Relaxed structures: Pnma GdAlO3(001) on P-3m1 Hf2N2S(01-11)

2 cells of GdAlO3(001) on 3 of Hf2N2S(01-11), with [110] along [10-1-1]; the film is strained by +1.5% and −4.1% in the plane and +1.0% along its normal. The learned potential PET-MAD placed the film on the substrate, for up to three pairs of terminations. DFT then relaxed up to 6 Å on each side of the interface, with the rest of the substrate held and the rest of the film rigid, and the same atoms of each slab alone.

The interface (28 Al, 28 Gd, 48 Hf, 48 N, 84 O and 24 S atoms), relaxed in r2SCAN+rVV10:
260
Lattice="5.3562 7.1024 0 -5.3562 7.1024 0 0 0 53.76" pbc="T T F"
N -3.577 5.533 6.812
N -0.006 5.532 6.812
N 3.565 5.533 6.812
S 0.005 2.263 7.44
S -1.781 9.365 7.44
S 1.79 9.365 7.44
Hf -1.791 4.668 7.486
Hf 1.78 4.668 7.486
Hf -0.005 11.771 7.486
Hf -3.578 7.328 7.829
Hf -0.007 7.328 7.829
Hf 3.564 7.328 7.829
N -1.791 6.498 8.562
N 1.78 6.498 8.562
N -0.006 13.6 8.562
N -1.784 3.997 9.503
N 1.787 3.997 9.503
N 0.001 11.1 9.503
Hf 0 3.123 10.23
Hf -1.785 10.225 10.23
Hf 1.786 10.225 10.23
S -3.572 8.099 10.418
S -0.002 8.099 10.418
S 3.569 8.099 10.418
Hf -1.785 5.913 10.545
Hf 1.786 5.913 10.545
Hf 0.001 13.015 10.545
N -3.57 5.053 11.221
N 0.001 5.053 11.221
N 3.571 5.053 11.221
N 0 2.631 12.326
N -1.785 9.734 12.326
N 1.785 9.734 12.326
Hf -3.571 8.884 13.06
Hf 0 8.884 13.06
Hf 3.571 8.884 13.06
S -1.785 6.732 13.164
S 1.785 6.732 13.164
S 0 13.835 13.164
Hf 0 4.58 13.268
Hf -1.785 11.683 13.268
Hf 1.785 11.683 13.268
N -1.785 3.731 14.002
N 1.785 3.731 14.002
N 0 10.833 14.002
N -3.571 8.387 15.11
N 0 8.387 15.11
N 3.571 8.387 15.11
Hf 0 0.436 15.844
Hf -1.785 7.538 15.844
Hf 1.785 7.538 15.844
S -3.571 5.386 15.948
S 0 5.386 15.948
S 3.571 5.386 15.948
Hf -1.785 3.234 16.052
Hf 1.785 3.234 16.052
Hf 0 10.336 16.052
N 0 2.384 16.786
N -1.785 9.487 16.786
N 1.785 9.487 16.786
N -1.785 7.041 17.893
N 1.785 7.041 17.893
N 0 14.143 17.893
Hf -3.571 6.191 18.628
Hf 0 6.191 18.628
Hf 3.571 6.191 18.628
S -1.785 4.039 18.732
S 1.785 4.039 18.732
S 0 11.142 18.732
Hf 0 1.887 18.836
Hf -1.785 8.99 18.836
Hf 1.785 8.99 18.836
N -3.571 8.14 19.57
N 0 8.14 19.57
N 3.571 8.14 19.57
N -3.571 5.694 20.677
N 0 5.694 20.677
N 3.571 5.694 20.677
Hf -1.785 4.845 21.412
Hf 1.785 4.845 21.412
Hf 0 11.947 21.412
S 0 2.693 21.516
S -1.785 9.795 21.516
S 1.785 9.795 21.516
Hf -3.571 7.643 21.62
Hf 0 7.643 21.62
Hf 3.571 7.643 21.62
N -1.785 6.794 22.354
N 1.785 6.794 22.354
N 0 13.896 22.354
N -1.754 4.377 23.468
N 1.716 4.351 23.457
N 0.035 11.432 23.454
Hf -1.795 10.57 24.121
Hf -0.01 3.519 24.234
Hf 1.802 10.62 24.184
S -3.58 8.445 24.287
S 0.013 8.397 24.331
S 3.56 8.492 24.286
Hf -1.768 6.297 24.429
Hf 1.74 6.289 24.401
Hf 0.029 13.401 24.408
N 3.548 5.45 24.984
N -3.527 5.452 25.172
N -0.017 5.455 25.306
N -1.793 9.998 26.104
N 1.788 10.084 26.214
N -0.005 2.986 26.285
S 5.316 7.128 26.947
Hf 3.557 9.251 26.877
Hf 3.571 4.855 26.967
Hf -3.603 9.232 27.001
Hf 0.049 9.313 27.061
Hf -3.65 4.92 27.244
S 1.943 7.143 27.231
Hf 0.039 4.807 27.391
S -1.885 7.212 27.442
N -0.095 11.208 27.696
N 1.957 3.983 27.873
N -1.865 3.897 28.11
O 0.765 9.12 29.212
O 0.987 1.893 29.257
O 0.602 5.385 29.377
O 1.209 12.5 29.42
O 4.368 7.153 29.855
Gd -3.155 7.263 30.049
Gd 1.851 7.195 30.065
O -0.858 7.268 30.211
Gd 1.984 3.727 30.299
Gd 2.254 10.699 30.303
Al -0.426 12.598 30.31
Al -0.511 1.734 30.405
Al -0.587 9.038 30.462
O -0.927 10.847 30.474
Al -0.666 5.472 30.579
O -0.743 3.576 30.705
O -2.276 5.595 31.442
O 2.952 5.68 31.424
O 3.065 8.722 31.374
O -2.264 8.898 31.438
O 0.408 1.52 31.911
O 0.402 8.807 31.917
O 0.336 12.785 31.93
O 0.336 5.686 32.017
O 1.762 3.657 32.623
O 1.831 10.77 32.586
Gd 4.288 7.179 32.935
Al -3.44 5.441 32.978
Al 1.889 5.439 32.991
Gd -0.988 7.26 32.976
Al -3.442 8.985 32.975
Al 1.911 9.001 32.99
Gd -0.534 10.794 32.994
Gd -0.517 3.64 33.066
O -3.268 7.211 33.374
O 1.991 7.226 33.398
O -1.896 5.154 34.11
O 3.45 5.168 34.094
O 3.447 9.25 34.098
O -1.898 9.284 34.102
O 0.769 2.163 34.518
O 0.759 9.292 34.51
O 0.769 12.252 34.506
O 0.78 5.148 34.553
O -0.639 7.213 35.218
O 4.718 7.213 35.218
Al -0.774 1.887 35.624
Gd 2.189 3.662 35.596
Al -0.774 5.438 35.625
Al -0.774 8.989 35.624
Gd 2.189 10.765 35.596
Al -0.774 12.54 35.625
Gd -3.737 7.214 35.657
Gd 1.619 7.214 35.657
O -0.908 3.663 36.033
O -0.908 10.765 36.033
O -2.359 5.72 36.721
O 2.998 5.72 36.721
O -2.359 8.709 36.722
O 2.997 8.709 36.722
O 0.319 1.607 37.163
O 0.319 5.719 37.165
O 0.319 8.709 37.163
O 0.319 12.821 37.165
O 1.77 3.663 37.853
O 1.77 10.765 37.853
Gd -1.058 7.213 38.23
Gd 4.298 7.213 38.23
Gd -0.487 3.663 38.289
Al -3.451 5.438 38.261
Al 1.905 5.438 38.261
Al -3.451 8.989 38.261
Al 1.905 8.989 38.261
Gd -0.487 10.765 38.289
O -3.316 7.213 38.668
O 2.04 7.213 38.668
O -1.865 5.157 39.355
O 3.491 5.157 39.355
O -1.866 9.27 39.355
O 3.49 9.27 39.355
O 0.812 2.167 39.798
O 0.813 5.157 39.798
O 0.813 9.27 39.798
O 0.813 12.26 39.798
O -0.639 7.213 40.486
O 4.718 7.213 40.486
Al -0.774 1.887 40.892
Gd 2.189 3.662 40.864
Al -0.774 5.438 40.893
Gd -3.737 7.214 40.925
Gd 1.619 7.214 40.925
Al -0.774 8.989 40.892
Gd 2.189 10.765 40.864
Al -0.774 12.54 40.893
O -0.908 3.663 41.301
O -0.908 10.765 41.301
O -2.345 5.748 41.968
O 3.011 5.748 41.968
O -2.345 8.68 41.968
O 3.011 8.68 41.968
O 0.345 1.575 42.417
O 0.344 5.749 42.418
O 0.345 8.678 42.417
O 0.344 12.851 42.418
O 1.76 3.662 43.068
O 1.76 10.765 43.068
Gd -0.492 3.662 43.529
Al -3.456 5.426 43.526
Al 1.9 5.426 43.526
Gd -1.03 7.213 43.477
Gd 4.326 7.214 43.477
Al -3.456 9.001 43.526
Al 1.9 9.001 43.526
Gd -0.491 10.765 43.529
O -3.306 7.213 43.96
O 2.05 7.213 43.96
O -1.859 5.164 44.51
O 3.497 5.163 44.51
O -1.86 9.263 44.511
O 3.496 9.263 44.511
O 0.707 2.134 45.043
O 0.707 5.189 45.044
O 0.707 9.237 45.043
O 0.707 12.291 45.044
Al -1.06 1.961 46.112
Al -1.06 5.363 46.112
Gd -3.681 7.217 46.137
O -0.625 7.214 46.12
Gd 1.675 7.216 46.137
O 4.731 7.214 46.12
Al -1.06 9.063 46.112
Al -1.06 12.465 46.112
Gd 1.683 3.664 46.444
Gd 1.683 10.767 46.444
O -0.578 3.662 46.728
O -0.578 10.764 46.728
O -2.627 5.512 47.031
O 2.729 5.512 47.031
O -2.628 8.919 47.031
O 2.729 8.919 47.031

The strained slab of Pnma GdAlO3(001) alone (28 Al, 28 Gd and 84 O atoms), relaxed in r2SCAN+rVV10:
140
Lattice="5.3562 7.1024 0 -5.3562 7.1024 0 0 0 30.72" pbc="T T F"
O 1.054 1.955 6.509
O 1.054 5.376 6.509
O 1.054 9.057 6.509
O 1.054 12.479 6.509
O -0.998 7.217 6.893
O 4.358 7.217 6.893
Gd -3.292 7.217 7.228
Gd 2.064 7.217 7.228
Al -0.496 1.818 7.449
O -0.91 3.666 7.438
Gd 2.105 3.666 7.434
Al -0.496 5.513 7.448
Al -0.496 8.92 7.448
O -0.91 10.768 7.438
Gd 2.105 10.768 7.434
Al -0.496 12.616 7.448
O -2.194 5.643 8.587
O 3.162 5.643 8.587
O -2.194 8.791 8.587
O 3.162 8.791 8.587
O 0.383 1.612 9.012
O 0.383 5.719 9.012
O 0.383 8.714 9.012
O 0.383 12.821 9.012
O 1.772 3.665 9.668
O 1.772 10.768 9.668
Gd -0.569 3.665 10.072
Al -3.441 5.446 10.084
Al 1.916 5.446 10.084
Gd -1.004 7.217 10.068
Gd 4.352 7.217 10.068
Al -3.44 8.988 10.084
Al 1.916 8.988 10.084
Gd -0.569 10.768 10.072
O -3.318 7.217 10.492
O 2.038 7.217 10.492
O -1.915 5.143 11.214
O 3.441 5.143 11.214
O -1.915 9.29 11.214
O 3.441 9.29 11.214
O 0.754 2.184 11.603
O 0.754 5.147 11.604
O 0.754 9.286 11.603
O 0.755 12.25 11.604
O -0.647 7.216 12.321
O 4.709 7.216 12.321
Al -0.783 1.89 12.727
Gd 2.18 3.666 12.698
Al -0.783 5.441 12.727
Al -0.783 8.992 12.727
Gd 2.18 10.768 12.698
Al -0.783 12.543 12.727
Gd -3.746 7.217 12.759
Gd 1.61 7.217 12.759
O -0.917 3.666 13.135
O -0.917 10.768 13.135
O -2.367 5.723 13.823
O 2.989 5.723 13.823
O -2.368 8.712 13.825
O 2.988 8.712 13.825
O 0.31 1.61 14.266
O 0.31 5.722 14.267
O 0.31 8.712 14.266
O 0.31 12.824 14.267
O 1.762 3.666 14.956
O 1.762 10.768 14.956
Gd -1.066 7.216 15.332
Gd 4.29 7.216 15.332
Gd -0.496 3.666 15.392
Al -3.459 5.441 15.363
Al 1.897 5.441 15.363
Al -3.46 8.992 15.363
Al 1.896 8.992 15.363
Gd -0.496 10.768 15.392
O -3.325 7.216 15.77
O 2.032 7.216 15.77
O -1.874 5.16 16.457
O 3.482 5.16 16.457
O -1.875 9.274 16.457
O 3.482 9.274 16.457
O 0.804 2.171 16.9
O 0.804 5.16 16.901
O 0.804 9.273 16.9
O 0.804 12.263 16.901
O -0.647 7.216 17.589
O 4.709 7.216 17.589
Al -0.783 1.89 17.995
Gd 2.18 3.666 17.966
Al -0.783 5.441 17.995
Gd -3.746 7.217 18.028
Gd 1.61 7.217 18.028
Al -0.783 8.992 17.995
Gd 2.18 10.768 17.966
Al -0.783 12.543 17.995
O -0.917 3.666 18.403
O -0.917 10.768 18.403
O -2.354 5.751 19.07
O 3.002 5.751 19.07
O -2.354 8.683 19.071
O 3.002 8.683 19.071
O 0.336 1.579 19.519
O 0.335 5.752 19.521
O 0.336 8.681 19.519
O 0.335 12.854 19.521
O 1.751 3.666 20.17
O 1.751 10.768 20.17
Gd -0.5 3.665 20.631
Al -3.465 5.429 20.629
Al 1.891 5.429 20.629
Gd -1.039 7.217 20.579
Gd 4.317 7.217 20.579
Al -3.465 9.004 20.628
Al 1.891 9.004 20.628
Gd -0.5 10.768 20.631
O -3.315 7.216 21.062
O 2.041 7.216 21.062
O -1.868 5.167 21.613
O 3.488 5.167 21.613
O -1.869 9.267 21.613
O 3.487 9.267 21.613
O 0.698 2.138 22.146
O 0.698 5.192 22.146
O 0.698 9.24 22.146
O 0.698 12.294 22.146
Al -1.069 1.964 23.214
Al -1.069 5.366 23.215
Gd -3.69 7.22 23.239
O -0.634 7.217 23.223
Gd 1.666 7.22 23.239
O 4.722 7.217 23.223
Al -1.069 9.067 23.214
Al -1.069 12.468 23.215
Gd 1.674 3.668 23.546
Gd 1.674 10.77 23.546
O -0.587 3.665 23.83
O -0.587 10.768 23.83
O -2.636 5.515 24.133
O 2.721 5.515 24.133
O -2.636 8.922 24.134
O 2.72 8.922 24.134

The interface (28 Al, 28 Gd, 48 Hf, 48 N, 84 O and 24 S atoms), relaxed in r2SCAN+rVV10:
260
Lattice="5.3562 7.1024 0 -5.3562 7.1024 0 0 0 53.76" pbc="T T F"
N -3.577 5.533 6.681
N -0.006 5.532 6.681
N 3.565 5.533 6.681
S 0.005 2.263 7.31
S -1.781 9.365 7.31
S 1.79 9.365 7.31
Hf -1.791 4.668 7.356
Hf 1.78 4.668 7.356
Hf -0.005 11.771 7.356
Hf -3.578 7.328 7.699
Hf -0.007 7.328 7.699
Hf 3.564 7.328 7.699
N -1.791 6.498 8.432
N 1.78 6.498 8.432
N -0.006 13.6 8.432
N -1.784 3.997 9.373
N 1.787 3.997 9.373
N 0.001 11.1 9.373
Hf 0 3.123 10.1
Hf -1.785 10.225 10.1
Hf 1.786 10.225 10.1
S -3.572 8.099 10.288
S -0.002 8.099 10.288
S 3.569 8.099 10.288
Hf -1.785 5.913 10.415
Hf 1.786 5.913 10.415
Hf 0.001 13.015 10.415
N -3.57 5.053 11.091
N 0.001 5.053 11.091
N 3.571 5.053 11.091
N 0 2.631 12.195
N -1.785 9.734 12.195
N 1.785 9.734 12.195
Hf -3.571 8.884 12.93
Hf 0 8.884 12.93
Hf 3.571 8.884 12.93
S -1.785 6.732 13.034
S 1.785 6.732 13.034
S 0 13.835 13.034
Hf 0 4.58 13.138
Hf -1.785 11.683 13.138
Hf 1.785 11.683 13.138
N -1.785 3.731 13.872
N 1.785 3.731 13.872
N 0 10.833 13.872
N -3.571 8.387 14.979
N 0 8.387 14.979
N 3.571 8.387 14.979
Hf 0 0.436 15.713
Hf -1.785 7.538 15.713
Hf 1.785 7.538 15.713
S -3.571 5.386 15.818
S 0 5.386 15.818
S 3.571 5.386 15.818
Hf -1.785 3.234 15.922
Hf 1.785 3.234 15.922
Hf 0 10.336 15.922
N 0 2.384 16.656
N -1.785 9.487 16.656
N 1.785 9.487 16.656
N -1.785 7.041 17.763
N 1.785 7.041 17.763
N 0 14.143 17.763
Hf -3.571 6.191 18.497
Hf 0 6.191 18.497
Hf 3.571 6.191 18.497
S -1.785 4.039 18.602
S 1.785 4.039 18.602
S 0 11.142 18.602
Hf 0 1.887 18.706
Hf -1.785 8.99 18.706
Hf 1.785 8.99 18.706
N -3.571 8.14 19.44
N 0 8.14 19.44
N 3.571 8.14 19.44
N -3.571 5.694 20.547
N 0 5.694 20.547
N 3.571 5.694 20.547
Hf -1.785 4.845 21.281
Hf 1.785 4.845 21.281
Hf 0 11.947 21.281
S 0 2.693 21.386
S -1.785 9.795 21.386
S 1.785 9.795 21.386
Hf -3.571 7.643 21.49
Hf 0 7.643 21.49
Hf 3.571 7.643 21.49
N -1.785 6.794 22.224
N 1.785 6.794 22.224
N 0 13.896 22.224
N -1.738 4.34 23.329
N 1.82 4.372 23.339
N -0.086 11.458 23.33
Hf 1.764 10.61 23.942
Hf 0.037 3.522 24.074
S 3.58 8.411 24.133
Hf -1.799 10.609 24.144
S -0.011 8.432 24.196
S -3.56 8.483 24.182
Hf -1.764 6.312 24.288
Hf 1.788 6.274 24.277
Hf -0.028 13.405 24.282
N -3.593 5.448 24.879
N 0.043 5.466 25.064
N 3.539 5.476 25.148
N 1.784 10.013 25.898
N 0.02 2.992 26.094
N -1.766 10.109 26.222
Hf 3.531 9.196 26.679
Hf -3.455 4.767 26.868
S -1.853 7.018 26.902
Hf -0.018 9.262 26.942
Hf -3.593 9.365 26.943
S 0.006 0.073 27.012
Hf -0.122 4.893 27.141
Hf 3.669 4.908 27.218
S 1.687 7.409 27.607
N -1.862 3.796 27.734
N 1.756 4.27 27.829
N 0.284 11.12 27.761
O -3.789 9.009 28.961
O -0.8 9.089 29.059
O -1.015 12.531 29.225
O -0.528 5.291 29.346
Gd -4.885 7.219 29.846
O 3.5 7.594 29.946
O -2.339 7.11 29.975
Gd 0.053 7.286 30.097
Gd 0.143 10.841 30.142
Gd 0.837 3.748 30.166
Al -2.344 8.927 30.178
Al -2.119 5.397 30.35
Al 3.164 5.809 30.422
O -2.54 3.686 30.491
Al 2.975 9.074 30.621
O -2.317 10.797 30.612
O 1.553 5.852 31.212
O -3.953 5.702 31.275
O 1.412 8.724 31.343
O -3.913 8.732 31.419
O -1.199 8.731 31.736
O -1.205 5.717 31.895
O 4.113 5.767 31.919
O -1.271 1.863 31.987
O 0.369 3.763 32.482
O 0.205 10.811 32.505
Gd -2.636 7.283 32.831
Al 0.351 1.962 32.908
Al 0.359 5.512 32.92
Al 0.32 9.042 32.884
Gd -2.098 10.806 32.941
Al 0.323 12.598 32.887
Gd -2.035 3.775 33.036
Gd 2.799 7.298 32.977
O -4.945 7.278 33.338
O 0.479 7.27 33.317
O -3.475 5.242 34.021
O 1.908 5.249 34.016
O -3.467 9.323 34.047
O 1.894 9.339 34.027
O -0.795 9.334 34.428
O -0.779 2.273 34.477
O -0.773 5.204 34.46
O -0.79 12.307 34.468
O -2.192 7.283 35.153
O 3.164 7.283 35.153
Gd 0.635 3.731 35.531
Gd 0.635 10.834 35.531
Gd 0.065 0.18 35.592
Al -2.328 5.507 35.559
Al 3.028 5.507 35.559
Gd 0.065 7.283 35.592
Al -2.328 9.058 35.56
Al 3.028 9.058 35.56
O -2.462 3.732 35.968
O -2.462 10.834 35.968
O -3.913 5.787 36.657
O 1.443 5.787 36.657
O -3.913 8.777 36.656
O 1.444 8.777 36.656
O -1.235 1.675 37.1
O -1.235 5.787 37.098
O 4.121 5.787 37.098
O -1.235 8.777 37.1
O 0.217 3.731 37.788
O 0.217 10.834 37.788
Al 0.351 1.956 38.196
Gd -2.041 3.732 38.224
Al 0.351 5.507 38.196
Gd -2.612 7.283 38.165
Gd 2.744 7.283 38.165
Al 0.351 9.058 38.196
Gd -2.041 10.834 38.224
Al 0.351 12.61 38.196
O -4.87 7.283 38.603
O 0.486 7.283 38.603
O -3.42 5.226 39.29
O 1.936 5.226 39.29
O -3.419 9.34 39.289
O 1.937 9.34 39.289
O -0.741 2.237 39.733
O -0.741 5.226 39.733
O -0.741 9.339 39.733
O -0.742 12.329 39.733
O -2.192 7.283 40.421
O 3.164 7.283 40.421
Gd 0.635 3.731 40.799
Al -2.328 5.507 40.827
Al 3.028 5.507 40.827
Al -2.328 9.058 40.828
Al 3.028 9.058 40.828
Gd 0.635 10.834 40.799
Gd 0.065 0.18 40.86
Gd 0.065 7.283 40.86
O -2.462 3.732 41.236
O -2.462 10.834 41.236
O -3.91 5.817 41.891
O 1.446 5.817 41.891
O -3.865 8.757 41.944
O 1.491 8.757 41.944
O -1.196 1.633 42.297
O -1.196 8.735 42.297
O -1.244 5.801 42.403
O 4.112 5.801 42.403
O 0.234 3.749 42.993
O 0.234 10.851 42.993
Al 0.34 1.959 43.429
Al 0.35 5.503 43.428
Al 0.34 9.061 43.429
Al 0.35 12.605 43.428
Gd -2.102 3.716 43.479
Gd -2.576 7.322 43.472
Gd 2.78 7.322 43.472
Gd -2.102 10.818 43.479
O -4.903 7.265 43.864
O 0.453 7.265 43.864
O -3.418 5.255 44.476
O 1.938 5.255 44.476
O -0.891 2.298 44.73
O -3.549 9.299 44.653
O 1.807 9.299 44.653
O -0.891 9.4 44.73
O -0.8 5.215 45.146
O -0.8 12.317 45.146
O -2.218 7.291 45.981
O 3.138 7.291 45.981
Al -2.494 5.41 46.067
Al 2.862 5.41 46.067
Gd -5.058 7.154 46.093
Gd 0.298 7.154 46.093
Gd 0.603 3.616 46.155
Al -1.895 9.099 46.156
Al 3.461 9.099 46.156
Gd 0.603 10.719 46.155
O -2.46 3.626 46.567
O -2.46 10.728 46.567
O -4.037 5.573 47.044
O 1.319 5.573 47.044
O -0.338 1.86 47.14
O -0.338 8.962 47.14

The strained slab of Pnma GdAlO3(001) alone (28 Al, 28 Gd and 84 O atoms), relaxed in r2SCAN+rVV10:
140
Lattice="5.3562 7.1024 0 -5.3562 7.1024 0 0 0 32" pbc="T T F"
O 1.458 2.091 6.994
O -0.598 9.157 7.12
O -0.529 12.732 7.249
O -0.539 5.311 7.296
O 2.759 7.413 7.58
O -2.374 7.176 7.806
Al -2.273 9.057 7.854
O -2.622 3.643 8.035
Gd -4.721 7.385 8.022
Gd 0.137 7.301 8.108
Gd 0.268 10.901 8.133
Gd 0.707 3.762 8.205
Al -2.105 5.434 8.209
Al 3.284 5.75 8.205
Al 2.921 8.989 8.341
O -2.29 10.967 8.32
O -3.782 5.695 9.307
O 1.575 5.768 9.287
O -1.021 1.757 9.409
O 1.558 8.814 9.441
O -3.667 8.889 9.52
O -1.112 8.763 9.669
O -1.198 5.692 9.787
O 4.157 5.845 9.791
O 0.183 10.851 10.423
O 0.27 3.74 10.462
Gd -2.152 10.791 10.748
Al 0.416 1.969 10.843
Al 0.365 5.505 10.845
Gd -2.517 7.309 10.761
Al 0.325 9.068 10.844
Al 0.341 12.625 10.836
Gd -2.099 3.758 10.902
Gd 2.79 7.272 10.862
O -4.894 7.3 11.236
O 0.449 7.272 11.251
O 1.907 5.244 11.944
O -3.465 5.214 11.96
O -3.494 9.377 12.035
O 1.867 9.357 11.982
O -0.853 2.242 12.277
O -0.817 9.347 12.345
O -0.8 5.199 12.372
O -0.786 12.34 12.38
O -2.206 7.287 13.075
O 3.151 7.287 13.075
Gd 0.052 0.184 13.514
Gd 0.622 3.735 13.452
Al -2.341 5.511 13.481
Al 3.015 5.511 13.481
Gd 0.052 7.286 13.514
Al -2.341 9.062 13.482
Al 3.015 9.062 13.482
Gd 0.622 10.837 13.452
O -2.475 3.735 13.889
O -2.475 10.838 13.889
O -3.926 5.791 14.579
O 1.43 5.791 14.579
O -3.926 8.781 14.578
O 1.431 8.78 14.578
O -1.248 1.679 15.021
O -1.248 5.791 15.02
O 4.108 5.791 15.02
O -1.248 8.781 15.021
O 0.203 3.735 15.71
O 0.203 10.837 15.71
Al 0.338 1.959 16.117
Gd -2.054 3.735 16.146
Al 0.338 5.511 16.117
Gd -2.625 7.287 16.086
Gd 2.731 7.287 16.086
Al 0.338 9.062 16.117
Gd -2.054 10.838 16.146
Al 0.338 12.613 16.117
O -4.883 7.287 16.524
O 0.473 7.287 16.524
O -3.433 5.23 17.212
O 1.923 5.23 17.212
O -3.432 9.343 17.211
O 1.924 9.343 17.211
O -0.754 2.24 17.655
O -0.755 5.23 17.654
O -0.754 9.343 17.655
O -0.755 12.332 17.654
O -2.206 7.287 18.343
O 3.151 7.287 18.343
Gd 0.622 3.735 18.72
Al -2.341 5.511 18.749
Al 3.015 5.511 18.749
Al -2.341 9.062 18.75
Al 3.015 9.062 18.75
Gd 0.622 10.837 18.72
Gd 0.052 0.184 18.782
Gd 0.052 7.286 18.782
O -2.475 3.735 19.157
O -2.475 10.838 19.157
O -3.923 5.821 19.813
O 1.433 5.821 19.813
O -3.878 8.761 19.866
O 1.478 8.761 19.866
O -1.209 1.637 20.218
O -1.209 8.739 20.218
O -1.257 5.804 20.325
O 4.099 5.804 20.325
O 0.221 3.752 20.915
O 0.221 10.855 20.915
Al 0.337 5.506 21.35
Al 0.337 12.609 21.35
Al 0.327 1.962 21.351
Gd -2.115 3.72 21.401
Gd -2.589 7.326 21.393
Gd 2.767 7.325 21.393
Al 0.327 9.065 21.351
Gd -2.115 10.822 21.401
O -4.916 7.269 21.785
O 0.44 7.269 21.785
O -3.431 5.259 22.398
O 1.925 5.259 22.398
O -3.562 9.303 22.574
O 1.794 9.303 22.574
O -0.904 2.301 22.651
O -0.904 9.404 22.651
O -0.813 5.219 23.067
O -0.813 12.321 23.067
O -2.231 7.295 23.903
O 3.125 7.295 23.903
Al -2.507 5.413 23.989
Al 2.849 5.413 23.989
Gd -5.072 7.157 24.015
Gd 0.285 7.157 24.015
Gd 0.59 3.62 24.077
Al -1.908 9.103 24.078
Al 3.448 9.103 24.078
Gd 0.59 10.722 24.077
O -2.473 3.629 24.488
O -2.473 10.732 24.488
O -4.05 5.576 24.965
O 1.306 5.576 24.965
O -0.351 1.864 25.062
O -0.351 8.966 25.062
